Relaxed surfaces of HMnTi (Pmma)

Miller indices refer to the conventional cell with roughly a = 4.4 Å, b = 2.9 Å, c = 4.8 Å. A slab's termination, or an adsorbate's site, needn't be the most stable one. Unless it was free, the lattice is the bulk crystal's, which may come from another functional.

A (001) slab (6 H, 6 Mn and 6 Ti atoms, net moment 9.4 μB), relaxed in r2SCAN with the first 6 atoms held:
18
Lattice="2.9856 0 0 0 4.5143 0 0 0 27.4151" pbc="T T F"
H 0 0 11.958
H 0 2.257 11.958
Ti 1.493 3.386 13.068
Mn 0 1.129 13.333
Mn 0 3.386 15.192
Ti 1.493 1.129 15.457
H 0 2.377 7.541
H 0 4.394 7.541
Ti 1.493 3.386 8.355
Mn 0 1.129 8.741
Mn 0 3.386 10.546
Ti 1.493 1.129 10.867
H 0 0.004 16.57
H 0 2.253 16.57
Ti 1.493 3.386 17.65
Mn 0 1.129 17.991
Mn 0 3.386 19.821
Ti 1.493 1.129 20.11

A (001) slab (12 H, 12 Mn and 12 Ti atoms, net moment 17.4 μB), relaxed in r2SCAN:
36
Lattice="4.5143 0 0 0 5.9712 0 0 0 28.5249" pbc="T T F"
H 2.345 0 7.549
H 4.427 0 7.549
Ti 3.386 1.483 8.425
Ti 3.386 4.488 8.425
Mn 1.129 2.986 8.747
Mn 1.129 0 8.752
Mn 3.386 0 10.552
Mn 3.386 2.986 10.559
Ti 1.129 1.484 10.882
Ti 1.129 4.487 10.882
H 2.273 0 11.967
H 4.498 0 11.967
H 2.268 2.986 11.962
H 4.503 2.986 11.962
Ti 3.386 1.487 13.08
Ti 3.386 4.485 13.08
Mn 1.129 0 13.334
Mn 1.129 2.986 13.312
Mn 3.386 0 15.213
Mn 3.386 2.986 15.191
Ti 1.129 1.499 15.444
Ti 1.129 4.472 15.444
H 0.011 0 16.563
H 2.246 0 16.563
H 0.016 2.986 16.558
H 2.241 2.986 16.558
Ti 3.386 1.501 17.643
Ti 3.386 4.47 17.643
Mn 1.129 0 17.965
Mn 1.129 2.986 17.973
Mn 3.386 0 19.778
Mn 3.386 2.986 19.773
Ti 1.129 1.503 20.1
Ti 1.129 4.468 20.1
H 0.088 2.986 20.976
H 2.17 2.986 20.976

A (102) slab (12 H, 12 Mn and 12 Ti atoms, net moment 19 μB), relaxed in r2SCAN with the first 14 atoms held:
36
Lattice="2.9856 0 0 0 10.1367 0 0 0 26.8528" pbc="T T F"
Ti 1.493 1.51 11.294
Mn 0 6.496 11.455
H 0 0 11.769
Mn 0 3.641 12.084
Ti 1.493 8.627 12.245
H 0 2.01 12.795
Ti 1.493 5.531 13.346
Mn 0 0.38 13.507
H 0 4.021 13.821
Mn 0 7.661 14.136
Ti 1.493 2.511 14.297
H 0 6.031 14.848
Ti 1.493 9.551 15.398
Mn 0 4.401 15.559
Mn 0 8.546 7.263
H 0 1.787 7.631
Mn 0 5.806 7.903
Ti 1.493 0.587 8.098
H 0 4.173 8.847
Mn 0 2.454 9.343
Ti 1.493 7.639 9.297
H 0 6.14 9.758
Mn 0 9.763 10.025
Ti 1.493 4.611 10.129
H 0 8.137 10.78
H 0 8.031 15.86
Mn 0 1.617 16.291
Ti 1.493 6.573 16.321
H 0 10.016 16.872
Mn 0 8.429 17.526
Ti 1.493 3.503 17.554
H 0 1.748 18.17
Ti 1.493 0.209 18.324
Mn 0 5.687 18.273
H 0 4.013 18.816
Ti 1.493 7.663 19.312

A (112) slab (28 H, 28 Mn and 28 Ti atoms, net moment 45.1 μB), relaxed in r2SCAN:
84
Lattice="5.4123 0 0 1.1756 13.5708 0 0 0 26.5387" pbc="T T F"
H 3.562 1.089 7.384
Ti 5.255 2.048 7.849
Mn 2.564 2.473 7.943
Ti 3.18 8.849 7.853
Mn 5.885 9.184 7.983
H 3.141 6.806 8.214
H 6.506 13.559 8.22
Mn 0.795 4.375 8.537
Mn 4.106 11.153 8.642
Ti 1.464 11.545 8.649
Ti 3.54 4.822 8.678
H 5.279 5.91 9.043
H 3.157 12.695 9.008
Ti 3.635 0.347 9.282
Ti 1.543 7.119 9.389
Mn 0.915 0.484 9.636
Mn 4.22 7.275 9.641
H 5.27 12.061 9.634
H 1.857 5.186 9.742
Mn 4.482 2.689 10.128
Mn 2.39 9.463 10.14
Ti 1.785 2.857 10.381
Ti 5.114 9.612 10.414
H 3.583 4.109 10.662
H 1.465 10.867 10.659
Ti 5.304 5.263 11.133
Ti 3.192 12.043 11.136
Mn 2.595 5.432 11.31
Mn 5.88 12.204 11.278
H 5.396 3.126 11.593
H 3.259 9.882 11.642
Mn 2.817 0.837 11.793
Mn 0.711 7.617 11.84
Ti 0.1 1.005 12.037
Ti 3.403 7.788 12.057
H 1.879 2.214 12.451
H 5.188 8.999 12.477
Ti 3.656 3.429 12.818
Ti 1.54 10.211 12.841
Mn 0.941 3.614 13.001
Mn 4.24 10.394 13.014
H 3.755 1.294 13.253
H 1.657 8.095 13.285
Mn 4.471 5.775 13.538
Mn 2.348 12.566 13.525
Ti 1.757 5.96 13.72
Ti 5.048 12.749 13.697
H 0.224 0.39 14.062
H 3.533 7.175 14.088
Ti 2.009 1.601 14.482
Ti 5.312 8.385 14.502
Mn 4.701 1.772 14.699
Mn 2.595 8.552 14.746
H 5.429 6.263 14.946
H 3.329 13.078 14.897
Mn 2.817 3.957 15.229
Mn 6.12 10.756 15.261
Ti 5.52 4.127 15.405
Ti 3.396 10.917 15.402
H 1.829 5.28 15.877
H 5.123 12.093 15.88
Ti 1.474 13.348 16.125
Ti 3.628 6.532 16.158
Mn 0.931 6.7 16.411
Mn 4.198 13.497 16.398
H 3.555 4.203 16.797
Mn 1.192 2.114 16.898
Mn 4.497 8.905 16.903
H 1.318 10.899 16.904
Ti 3.869 2.27 17.149
Ti 1.777 9.042 17.257
H 5.546 3.479 17.496
H 3.431 10.265 17.531
Ti 1.872 4.567 17.86
Ti 5.124 11.415 17.89
Mn 2.481 11.807 17.897
Mn 4.617 5.014 18.002
H 2.271 2.583 18.325
H 5.494 9.401 18.319
Mn 4.94 0.205 18.556
Mn 2.848 6.916 18.596
Ti 2.232 0.54 18.686
Ti 5.569 7.342 18.69
H 1.85 8.3 19.155
